Relaxed point defects in Hf11N12 (P-1)

Each is one defect in a periodic cell, named by the atoms that it adds and removes. Nearby atoms may have rearranged, and its site needn't be the most stable one. Unless it was free, the lattice is the bulk crystal's, which may come from another functional.

One interstitial H atom (HHf33N36), relaxed in r2SCAN with the lattice free:
70
Lattice="-1.6014 -4.7906 -6.7867 1.6009 -7.9497 6.7813 -7.9784 -1.579 6.7841" pbc="T T T"
N -1.612 -4.8 -4.508
N -3.194 -6.384 -2.297
Hf -1.581 -7.954 -2.212
Hf -4.817 -4.824 -2.154
Hf -1.569 -4.815 -2.205
N -1.415 -1.661 -0.081
N -1.523 -11.113 0.014
Hf -3.192 -9.696 0.007
N -4.705 -8.02 -0.013
N -1.667 -8.018 -0.034
Hf -9.558 -6.373 -0.007
Hf -3.188 -6.37 0.004
N -4.696 -4.72 0.021
N -1.685 -4.726 -0.007
Hf -3.183 -3.028 0.033
Hf -4.769 -11.166 2.201
Hf -1.601 -11.159 2.193
Hf -7.959 -7.93 2.153
Hf -4.816 -7.937 2.189
Hf -1.564 -7.929 2.154
Hf -7.956 -4.816 2.197
Hf -4.807 -4.81 2.2
Hf -1.562 -4.82 2.192
Hf -1.644 -1.57 2.169
N -6.389 -9.558 2.27
N 0.008 -9.559 2.27
N -3.186 -9.546 2.271
N -3.184 -6.376 2.286
N -6.362 -3.172 2.266
N -0.009 -3.174 2.27
N -3.179 -12.645 2.446
N -6.383 -6.367 2.361
N 0.01 -6.367 2.364
N -3.183 -3.283 2.354
N -7.985 -7.965 4.414
N -1.59 -7.973 4.414
N -4.785 -1.594 4.399
N -7.982 -11.151 4.506
N -4.795 -11.139 4.506
N -1.59 -11.134 4.537
N -4.791 -7.964 4.497
N -7.97 -4.775 4.498
N -4.785 -4.787 4.52
N -1.585 -4.783 4.513
Hf -6.359 -12.764 4.569
Hf -6.418 -9.521 4.575
Hf -3.182 -9.531 4.56
Hf -0.001 -9.521 4.562
Hf -6.408 -6.409 4.615
Hf -3.161 -6.395 4.585
Hf -0.012 -6.406 4.623
Hf -6.354 -3.167 4.566
Hf -3.207 -3.155 4.583
N -3.361 -9.615 6.689
N -6.436 -3.228 6.747
N -6.459 -12.685 6.774
Hf -4.794 -11.279 6.785
Hf -7.973 -11.009 6.777
N -6.313 -9.594 6.764
Hf -4.799 -7.952 6.78
N -6.301 -6.314 6.798
N -3.264 -6.32 6.783
Hf -7.97 -4.911 6.778
Hf -4.778 -4.639 6.788
H -1.581 -9.401 7.83
Hf -3.124 -9.506 8.925
Hf -6.398 -9.522 8.967
Hf -6.394 -6.379 8.984
N -4.764 -7.961 9.058
N -6.369 -9.544 11.275

One interstitial Cl atom (ClHf44N48), relaxed in r2SCAN with the lattice free:
93
Lattice="1.6045 -7.9343 6.7667 -8.014 -1.5593 6.7932 -0.0065 -3.2593 -13.6059" pbc="T T T"
Hf -0.007 -3.275 -13.584
N -0.011 -3.248 -11.307
N -1.609 -4.833 -9.107
Hf 0.006 -6.401 -9.016
Hf 0.032 -3.277 -9.021
N 0.063 -9.533 -6.757
Hf -1.621 -8.132 -6.79
N -3.123 -6.45 -6.821
N -0.083 -6.464 -6.842
Hf -1.605 -4.807 -6.815
N -3.115 -3.169 -6.789
N -0.104 -3.164 -6.809
Hf -6.397 -6.366 -4.658
Hf 0.026 -6.348 -4.655
Hf -3.195 -9.631 -4.622
Hf -0.025 -9.605 -4.587
N -1.61 -7.991 -4.552
Hf -3.238 -6.366 -4.621
Hf -3.213 -3.225 -4.603
Hf 0.035 -3.243 -4.606
N -1.606 -11.18 -4.469
N -4.809 -7.988 -4.541
N -1.603 -4.793 -4.527
N -4.802 -4.793 -4.449
N -6.416 -6.399 -2.392
N -0.002 -6.401 -2.448
Hf -4.817 -11.218 -2.26
N -6.41 -9.563 -2.267
N -3.235 -9.602 -2.33
N -0.006 -9.586 -2.3
Hf -1.623 -7.973 -2.282
N -3.207 -6.397 -2.321
N -6.388 -3.222 -2.312
N -3.197 -3.206 -2.298
N 0.001 -3.194 -2.301
Hf -1.632 -11.221 -2.219
Hf -4.847 -7.948 -2.227
Hf -4.807 -4.846 -2.202
Hf -1.571 -4.823 -2.216
Hf -1.613 -1.574 -2.225
Hf 0.002 -9.379 -0.075
N -1.952 -8.201 -0.135
N -4.939 -11.133 -0.034
Hf -3.244 -9.785 -0.05
Hf -6.416 -9.435 -0.015
N -4.775 -8.029 -0.041
Hf -3.232 -6.393 -0.034
N -4.696 -4.75 0.001
N -1.715 -4.693 -0.016
Hf -6.377 -3.402 -0.019
Hf 0.001 -3.326 -0.016
Hf -3.197 -3.049 -0.017
N -1.519 -1.648 -0.015
Cl 0.008 -6.871 0.356
Hf -1.58 -7.869 2.104
Hf -4.798 -11.202 2.178
N -6.41 -9.559 2.248
N -3.194 -9.549 2.226
N 0.001 -9.521 2.211
Hf -4.831 -7.933 2.167
Hf -4.802 -4.807 2.205
Hf -1.581 -4.774 2.208
Hf -4.783 -1.556 2.156
Hf -1.624 -1.548 2.191
N -6.404 -6.352 2.338
N -3.198 -6.36 2.265
N -6.422 -3.16 2.259
N -3.2 -3.173 2.273
N 0.003 -3.156 2.269
N 0.013 -6.21 2.667
N -1.617 -7.967 4.368
N -4.82 -1.577 4.423
Hf -6.415 -9.509 4.523
Hf -3.171 -9.527 4.545
N -4.794 -7.951 4.471
N -4.81 -4.759 4.503
N -1.617 -4.739 4.543
Hf -6.43 -6.381 4.606
Hf -3.184 -6.37 4.572
Hf -6.391 -3.148 4.574
Hf -3.235 -3.124 4.591
Hf -0.053 -6.419 4.691
N -6.045 -9.737 6.656
N -3.229 -9.573 6.725
Hf -4.758 -7.946 6.753
N -3.276 -6.281 6.777
N -6.281 -6.242 6.803
Hf -4.809 -4.595 6.779
N -6.491 -3.2 6.757
Hf -6.443 -9.438 8.917
N -4.809 -7.92 9.046
Hf -6.419 -6.315 9.008
N -6.413 -9.517 11.258

One interstitial S atom (Hf44N48S), relaxed in r2SCAN with the lattice free:
93
Lattice="1.6041 -7.9497 6.7828 -8.0098 -1.5717 6.7979 -0.0078 -3.2386 -13.6062" pbc="T T T"
N -0.002 -3.223 -11.32
N -1.602 -4.821 -9.093
Hf 0.015 -6.415 -9.025
Hf 0.03 -3.305 -8.975
N 0.076 -9.557 -6.792
Hf -1.606 -8.162 -6.817
N -3.137 -6.472 -6.819
N -0.133 -6.526 -6.823
Hf -1.644 -4.811 -6.8
N -3.181 -3.183 -6.776
N -0.378 -3.023 -6.687
Hf -6.355 -6.321 -4.731
Hf -3.181 -9.629 -4.621
Hf -0.026 -9.609 -4.609
N -4.79 -8.014 -4.583
Hf -3.223 -6.385 -4.618
Hf 0.011 -6.38 -4.641
Hf 0.011 -3.26 -4.579
Hf -3.239 -3.227 -4.597
N -1.593 -11.183 -4.457
N -1.607 -7.999 -4.539
N -1.617 -4.803 -4.517
N -4.793 -4.785 -4.429
N -6.425 -6.567 -2.727
N -0.012 -6.409 -2.379
N -6.415 -9.6 -2.304
N -3.215 -9.579 -2.309
N 0 -9.59 -2.295
N -3.22 -6.389 -2.304
N -6.412 -3.196 -2.291
N -3.211 -3.197 -2.275
N 0 -3.197 -2.299
Hf -4.789 -11.206 -2.226
Hf -1.633 -11.202 -2.188
Hf -4.836 -7.968 -2.211
Hf -1.617 -7.952 -2.236
Hf -4.833 -4.884 -2.158
Hf -1.577 -4.822 -2.209
Hf -1.607 -1.551 -2.227
S -6.42 -5.803 -0.481
N -4.893 -11.117 -0.017
Hf -3.211 -9.72 -0.02
Hf -6.409 -9.443 -0.018
Hf -0.025 -9.37 -0.027
N -4.695 -8.082 0
N -1.714 -8.019 -0.034
Hf -3.188 -6.377 -0.003
N -1.635 -4.737 -0.003
Hf -6.415 -3.381 0.02
Hf 0.002 -3.325 -0.029
Hf -3.177 -2.983 -0.01
N -1.476 -1.633 -0.013
N -4.447 -4.574 0.108
Hf -4.798 -11.193 2.186
Hf -4.835 -7.952 2.187
Hf -1.601 -7.917 2.161
Hf -4.796 -4.808 2.232
Hf -1.565 -4.817 2.18
N -6.402 -3.185 2.244
N -0.01 -3.204 2.225
Hf -1.593 -1.55 2.21
Hf -4.772 -1.537 2.171
N -6.414 -9.574 2.264
N -3.209 -9.566 2.265
N -0.02 -9.545 2.281
N -3.204 -6.369 2.282
N -3.182 -3.164 2.286
N -6.405 -6.379 2.42
N 0.004 -6.365 2.352
N -1.606 -7.975 4.412
N -4.805 -1.591 4.416
N -4.808 -7.978 4.496
N -4.804 -4.778 4.507
N -1.599 -4.774 4.503
Hf -6.386 -3.163 4.545
Hf -6.447 -9.525 4.576
Hf -3.192 -9.534 4.571
Hf -6.436 -6.424 4.624
Hf -3.175 -6.4 4.576
Hf -0.016 -6.399 4.62
Hf -3.213 -3.138 4.58
Hf -4.791 -4.643 6.748
N -6.471 -3.239 6.715
N -6.311 -9.604 6.779
N -3.292 -9.603 6.757
Hf -4.807 -7.967 6.779
N -6.325 -6.305 6.81
N -3.29 -6.321 6.787
Hf -6.443 -9.498 8.991
Hf -6.415 -6.369 8.984
N -4.801 -7.943 9.071
N -6.395 -9.533 11.272
Hf -6.402 -9.512 13.548

One interstitial O atom (Hf44N48O), relaxed in r2SCAN with the lattice free:
93
Lattice="1.6038 -7.9708 6.8103 -7.9989 -1.5959 6.7998 -0.0061 -3.1798 -13.5828" pbc="T T T"
N 0.02 -3.196 -11.298
N -1.6 -4.8 -9.079
Hf 0.028 -6.361 -8.988
Hf 0.006 -3.232 -9.013
N 0.087 -9.528 -6.776
Hf -1.598 -8.122 -6.79
N -3.116 -6.447 -6.793
N -0.076 -6.436 -6.812
Hf -7.966 -4.791 -6.772
Hf -1.613 -4.796 -6.809
N -3.14 -3.155 -6.778
N -0.116 -3.152 -6.783
Hf -3.169 -9.611 -4.596
Hf -0.014 -9.592 -4.584
Hf -6.348 -6.355 -4.622
Hf -3.213 -6.358 -4.591
Hf 0.022 -6.359 -4.633
Hf -3.226 -3.217 -4.601
Hf -0.004 -3.244 -4.571
N -4.786 -7.982 -4.516
N -1.591 -7.982 -4.534
N -1.602 -4.795 -4.517
N -1.594 -11.184 -4.424
N -4.799 -4.79 -4.436
N -6.397 -6.389 -2.362
N -0.003 -6.391 -2.375
N -3.207 -3.3 -2.353
N -6.394 -9.57 -2.273
N -3.199 -9.572 -2.283
N -0.001 -9.582 -2.278
N -3.196 -6.388 -2.306
N -6.39 -3.186 -2.281
N -0.013 -3.18 -2.289
Hf -4.777 -11.186 -2.187
Hf -1.622 -11.196 -2.155
Hf -4.822 -7.955 -2.195
Hf -1.582 -7.964 -2.225
Hf -4.82 -4.831 -2.178
Hf -1.565 -4.821 -2.196
Hf -1.662 -1.539 -2.178
N -1.686 -8.036 -0.057
N -4.871 -11.107 0.021
Hf -3.198 -9.708 -0.005
Hf -6.39 -9.44 0.002
Hf -0.006 -9.446 -0.019
N -4.72 -8.024 -0.002
Hf -3.213 -6.372 -0.027
N -4.713 -4.728 0.032
N -1.695 -4.734 0.005
Hf -6.425 -3.366 -0.008
Hf 0.016 -3.358 -0.013
Hf -3.194 -3.023 -0.014
N -1.262 -1.724 0.145
Hf -1.58 -7.921 2.126
Hf -4.763 -11.194 2.23
Hf -4.818 -7.952 2.194
Hf -4.833 -4.82 2.204
Hf -1.567 -4.82 2.184
Hf -4.807 -1.569 2.19
Hf -1.589 -1.576 2.232
N -6.395 -9.576 2.284
N -3.201 -9.564 2.292
N -0.005 -9.57 2.295
N -3.216 -6.36 2.252
N 0.023 -6.353 2.329
N -6.43 -3.212 2.283
N -3.203 -3.186 2.251
N 0.032 -3.213 2.286
N -6.402 -6.378 2.367
N -1.606 -7.767 4.19
N -4.811 -1.619 4.424
N -4.78 -7.99 4.515
N -4.804 -4.79 4.503
N -1.598 -4.772 4.498
Hf -6.428 -9.545 4.609
Hf -3.144 -9.514 4.634
Hf -6.411 -6.436 4.622
Hf -3.181 -6.384 4.583
Hf -0.017 -6.389 4.603
Hf -6.385 -3.19 4.601
Hf -3.218 -3.164 4.593
O -1.591 -9.212 5.893
N -6.369 -9.627 6.811
Hf -4.823 -7.991 6.812
N -3.267 -6.358 6.787
N -6.3 -6.336 6.824
Hf -4.788 -4.67 6.779
N -6.416 -3.248 6.785
N -3.531 -9.715 6.922
Hf -6.445 -9.551 9
Hf -6.396 -6.415 9.01
N -4.802 -7.989 9.095
N -6.415 -9.585 11.326

One interstitial C atom (CHf44N48), relaxed in r2SCAN with the lattice free:
93
Lattice="1.5866 -7.9647 6.7741 -7.991 -1.5952 6.7812 -0.0091 -3.2195 -13.5588" pbc="T T T"
N -0.001 -3.213 -11.278
N -1.613 -4.824 -9.068
Hf -0.003 -6.401 -9.001
Hf -0.011 -3.265 -8.984
N 0.054 -9.55 -6.769
Hf -1.625 -8.147 -6.789
N -3.14 -6.471 -6.794
N -0.096 -6.467 -6.811
Hf -7.976 -4.81 -6.786
Hf -1.63 -4.815 -6.791
N -3.145 -3.182 -6.759
N -0.196 -3.137 -6.781
Hf -3.191 -9.624 -4.596
Hf -0.044 -9.608 -4.589
Hf -6.374 -6.38 -4.637
Hf -3.238 -6.376 -4.582
Hf -0.005 -6.379 -4.618
Hf -0.008 -3.263 -4.583
Hf -3.225 -3.235 -4.574
N -4.809 -8.011 -4.513
N -1.622 -7.996 -4.514
N -1.613 -4.81 -4.505
N -1.614 -11.188 -4.432
N -4.802 -4.807 -4.401
N -6.456 -6.456 -2.457
N -0.036 -6.412 -2.357
N -6.414 -9.61 -2.28
N -3.226 -9.597 -2.286
N -0.023 -9.596 -2.279
N -3.215 -6.402 -2.289
N -6.396 -3.214 -2.275
N -3.18 -3.177 -2.291
N -0.009 -3.2 -2.29
Hf -4.796 -11.238 -2.211
Hf -1.642 -11.218 -2.173
Hf -4.848 -7.982 -2.207
Hf -1.605 -7.973 -2.205
Hf -1.579 -4.823 -2.182
Hf -1.594 -1.543 -2.239
Hf -4.869 -4.881 -2.127
N -4.884 -11.145 -0.006
Hf -3.217 -9.744 -0.009
Hf -6.411 -9.474 -0.014
Hf -0.015 -9.448 -0.011
N -4.713 -8.168 -0.018
N -1.72 -8.052 -0.034
Hf -3.3 -6.386 -0.013
C -5.41 -5.456 0.015
N -1.644 -4.735 -0.003
N -4.44 -4.44 0.007
Hf -6.381 -3.402 -0.005
Hf 0.006 -3.325 -0.012
Hf -3.136 -2.946 -0.013
N -1.466 -1.615 -0.021
Hf -1.598 -7.938 2.136
Hf -4.869 -4.863 2.142
Hf -4.796 -11.231 2.198
Hf -4.85 -7.973 2.176
Hf -1.577 -4.819 2.166
N -6.39 -3.201 2.248
N -0.009 -3.197 2.248
Hf -4.763 -1.544 2.158
Hf -1.59 -1.543 2.215
N -6.414 -9.597 2.265
N -3.223 -9.584 2.263
N -0.02 -9.583 2.264
N -3.21 -6.383 2.268
N -0.017 -6.379 2.344
N -3.178 -3.171 2.281
N -6.457 -6.434 2.451
N -1.617 -7.986 4.394
N -4.8 -1.614 4.398
N -4.814 -7.994 4.48
N -4.805 -4.8 4.485
N -1.612 -4.79 4.489
Hf -6.442 -9.558 4.587
Hf -3.185 -9.528 4.558
Hf -6.433 -6.452 4.619
Hf -3.192 -6.407 4.567
Hf -0.034 -6.417 4.603
Hf -6.376 -3.19 4.561
Hf -3.223 -3.159 4.558
N -3.297 -9.584 6.739
N -6.454 -3.243 6.735
N -6.327 -9.641 6.763
Hf -4.802 -7.987 6.768
N -6.318 -6.325 6.801
N -3.286 -6.336 6.77
Hf -4.795 -4.657 6.77
Hf -6.438 -9.55 8.941
Hf -6.415 -6.411 8.977
N -4.807 -7.978 9.053
N -6.395 -9.57 11.253

One interstitial B atom (BHf44N48), relaxed in r2SCAN with the lattice free:
93
Lattice="1.6143 -7.9825 6.8157 -8.0254 -1.5923 6.806 -0.0016 -3.1825 -13.5923" pbc="T T T"
N 0.021 -3.145 -11.321
B -1.599 -4.791 -9.073
Hf 0.029 -3.175 -8.981
Hf 0.148 -6.339 -8.905
Hf -7.986 -4.768 -6.789
N -0.083 -3.111 -6.757
N 0.102 -9.508 -6.722
Hf -1.597 -8.118 -6.745
N -3.133 -6.455 -6.726
N -0.055 -6.454 -6.749
Hf -1.596 -4.752 -6.745
N -3.127 -3.102 -6.735
Hf -6.392 -6.323 -4.609
Hf 0.033 -6.33 -4.58
Hf -3.216 -3.175 -4.558
Hf 0.021 -3.211 -4.567
Hf -3.175 -9.601 -4.527
Hf 0.011 -9.554 -4.526
N -4.8 -7.95 -4.489
N -1.594 -7.952 -4.474
Hf -3.214 -6.328 -4.539
N -1.604 -4.769 -4.46
N -1.629 -11.114 -4.432
N -4.795 -4.757 -4.401
N -6.367 -6.366 -2.337
N -0.003 -6.377 -2.327
N -6.39 -3.151 -2.269
N -3.212 -3.174 -2.253
N 0.001 -3.186 -2.254
Hf -4.763 -11.187 -2.164
N -6.376 -9.558 -2.202
N -3.215 -9.533 -2.232
N 0.007 -9.535 -2.228
Hf -4.792 -7.925 -2.159
Hf -1.576 -7.937 -2.16
N -3.192 -6.353 -2.243
Hf -1.568 -4.802 -2.181
Hf -1.622 -1.543 -2.218
Hf -1.619 -11.156 -2.12
Hf -4.831 -4.807 -2.146
Hf -3.184 -9.681 0.042
Hf 0.012 -9.413 0.04
N -4.705 -8.006 0.045
N -1.664 -7.995 0.032
Hf -3.195 -6.343 0.048
N -4.744 -4.709 0.035
Hf -6.438 -3.307 0.015
Hf 0 -3.327 0.019
Hf -3.207 -3.037 -0.002
N -1.502 -1.637 -0.031
N -4.871 -11.09 0.053
Hf -6.374 -9.438 0.079
N -1.702 -4.677 0.071
N -3.41 -3.163 2.146
N 0.219 -3.191 2.149
Hf -1.678 -1.441 2.14
Hf -1.559 -7.879 2.205
Hf -4.855 -4.801 2.217
Hf -4.82 -1.533 2.173
Hf -4.764 -11.183 2.257
N -6.404 -9.56 2.331
N -3.181 -9.542 2.308
N 0.009 -9.543 2.304
Hf -4.833 -7.933 2.252
N -3.171 -6.312 2.338
N -6.435 -3.175 2.278
N -6.417 -6.36 2.398
N -0.003 -6.321 2.435
Hf -1.59 -4.604 2.413
N -1.599 -2.828 3.672
N -4.862 -1.598 4.445
N -4.815 -7.972 4.546
N -1.593 -7.972 4.463
Hf -6.432 -9.518 4.634
Hf -3.186 -9.529 4.616
Hf -3.193 -6.427 4.634
N -4.838 -4.788 4.579
Hf -6.446 -3.167 4.6
Hf -6.438 -6.423 4.655
Hf 0.005 -6.444 4.675
N -1.583 -4.991 4.715
Hf -3.353 -3.135 4.683
N -6.331 -9.611 6.835
N -3.286 -9.625 6.801
Hf -4.816 -7.974 6.826
N -3.291 -6.321 6.847
Hf -4.817 -4.67 6.844
N -6.477 -3.243 6.785
N -6.341 -6.317 6.864
Hf -6.433 -9.53 9.043
Hf -6.417 -6.424 9.037
N -4.805 -7.953 9.127
N -6.394 -9.561 11.341
